Relaxed structures from a DFT study of the aqueous equilibrium [VOCl2(H2O)3]⁺ ⇌ [VOCl2(OH)(H2O)2] + H⁺

They can include metastable forms and fragments. Learned potentials proposed many of the starting structures.

A dissolved species (2 Cl, 6 H, 4 O and 1 V atoms, charge +1, singlet), relaxed in B3LYP-D4 in a continuum of water:
13
pbc="F F F"
V 0.709 0.257 0.623
Cl 0.174 -0.237 2.708
Cl 2.519 -0.999 0.469
O -0.409 -1.592 -0.06
O 1.317 1.676 0.805
O -1.234 0.961 0.358
O 0.718 0.41 -1.447
H -0.04 -2.462 0.162
H -1.362 -1.659 0.12
H -1.325 1.929 0.425
H -1.714 0.695 -0.448
H 0.474 1.279 -1.813
H 0.173 -0.258 -1.901

A dissolved species (2 Cl, 4 H, 3 O and 1 V atoms, charge +1, singlet), relaxed in B3LYP-D4 in a continuum of water:
10
pbc="F F F"
V -0.588 -0.03 -0.57
Cl -0.42 -1.287 -2.363
Cl -2.576 -0.69 0.039
O -0.172 0.543 1.333
O -0.773 1.389 -1.147
O 1.376 -0.484 -0.303
H 1.883 0.094 0.298
H -0.064 -0.113 2.047
H 1.963 -0.744 -1.036
H -0.63 1.321 1.702

A dissolved species (2 Cl, 6 H, 4 O and 1 V atoms, charge +1, singlet), relaxed in B3LYP-D4 in a continuum of water:
13
pbc="F F F"
V 0.489 -0.317 -0.784
Cl 0.102 -2.475 -1.022
Cl 2.643 -0.413 -0.31
O 0.574 1.625 0.003
O 0.51 0.131 -2.272
O -1.502 0.138 -0.612
O 0 -0.728 1.397
H -0.303 2.025 0.148
H 1.089 1.783 0.814
H -2.084 0.053 -1.388
H -1.98 -0.182 0.174
H 0.215 -0.058 2.067
H 0.247 -1.582 1.786

A dissolved species with 12 outer waters (2 Cl, 30 H, 16 O and 1 V atoms, charge +1, singlet), relaxed in B3LYP-D4 in a continuum of water:
49
pbc="F F F"
V 2.225 1.315 -0.894
Cl 2.481 2.642 0.954
Cl 4.046 0.05 -0.511
O 1.253 -0.146 0.396
O 2.849 2.27 -1.965
O 0.364 2.12 -0.936
O 1.466 0.104 -2.236
H 1.754 -0.833 0.899
H 0.44 0.067 0.923
H -0.145 2.423 -0.135
H -0.325 1.735 -1.569
H 1.201 0.522 -3.124
H 0.705 -0.512 -1.964
O -1.401 2.836 0.913
H -1.417 3.696 1.358
H -2.205 2.795 0.34
O -0.972 0.312 1.85
H -1.194 1.256 1.686
H -0.677 0.22 2.786
O 2.453 -2.005 1.967
H 3.055 -2.691 1.643
H 1.655 -2.465 2.339
O -0.648 -1.353 -1.813
H -0.923 -1.682 -0.923
H -0.725 -2.111 -2.442
O 0.52 1.27 -4.342
H 0.399 0.708 -5.124
H -0.369 1.35 -3.935
O 0.151 -0.315 4.25
H -0.076 -0.02 5.144
H 1.083 -0.02 4.083
O -1.465 -2.087 0.725
H -2.389 -2.376 0.746
H -1.46 -1.176 1.112
O 2.695 0.31 3.459
H 2.603 0.995 2.775
H 2.775 -0.528 2.948
O 0.094 -2.848 2.994
H -0.49 -2.695 2.219
H 0.009 -2.029 3.529
O -1.527 1.155 -2.458
H -2.315 1.497 -1.98
H -1.433 0.199 -2.23
O -3.463 2.371 -0.855
H -4.172 1.82 -0.487
H -3.919 3.124 -1.264
O -0.796 -3.367 -3.661
H -0.128 -4.057 -3.522
H -1.641 -3.845 -3.67

A dissolved species with 12 outer waters (2 Cl, 30 H, 16 O and 1 V atoms, charge +1, singlet), relaxed in B3LYP-D4 in a continuum of water:
49
pbc="F F F"
V 1.902 -0.385 1.446
Cl 1.929 -1.204 3.537
Cl 3.911 -1.182 0.823
O 1.193 -2.416 0.83
O 2.307 1.1 1.721
O -0.069 -0.042 1.677
O 1.452 -0.042 -0.495
H 1.532 -2.777 -0.032
H 0.223 -2.543 0.826
H -0.37 0.816 1.237
H -0.689 -0.778 1.341
H 1.42 0.951 -0.742
H 0.621 -0.464 -0.867
O 2.719 -0.912 -2.877
H 1.914 -1.064 -3.397
H 2.39 -0.59 -2.012
O -1.556 -1.959 0.816
H -2.426 -1.88 1.286
H -1.679 -1.713 -0.121
O 3.229 3.612 0.41
H 2.98 4.472 0.784
H 3.138 2.985 1.148
O 2.215 -3.421 -1.464
H 2.487 -2.674 -2.035
H 1.58 -3.925 -1.996
O -0.869 2.119 0.421
H -1.036 2.905 0.964
H -0.16 2.37 -0.216
O -3.727 -1.505 2.341
H -4.341 -2.201 2.619
H -4.282 -0.792 1.923
O 1.359 2.431 -1.184
H 2.041 2.928 -0.665
H 1.706 2.364 -2.11
O -5.032 0.5 1.088
H -5.121 1.285 1.651
H -4.347 0.743 0.413
O 2.521 1.936 -3.607
H 2.697 0.98 -3.489
H 1.97 1.991 -4.403
O -3.11 1.008 -0.794
H -2.815 0.134 -1.093
H -2.312 1.411 -0.38
O -0.663 -1.128 -1.694
H -0.974 -0.541 -2.402
H -0.35 -1.927 -2.149
O -1.85 -0.215 4.028
H -1.128 -0.073 3.39
H -2.532 -0.688 3.505
